Relaxed structures from a DFT study of gaseous OF; name: oxygen monofluoride

They can include metastable forms and fragments. An ion may have rearranged or come apart. Learned potentials proposed many of the starting structures.

The neutral form of OF (1 F and 1 O atoms, doublet), relaxed in ωB97X-D3(BJ):
2
pbc="F F F"
O 0.097 -0.165 -0.639
F -0.097 0.165 0.639

The cation of OF (1 F and 1 O atoms, charge +1, triplet), relaxed in ωB97X-D3(BJ):
2
pbc="F F F"
O 0.116 -0.131 -0.583
F -0.116 0.131 0.583

The anion of OF (1 F and 1 O atoms, charge -1, singlet), relaxed in ωB97X-D3(BJ):
2
pbc="F F F"
O 0.101 -0.171 -0.72
F -0.101 0.171 0.72
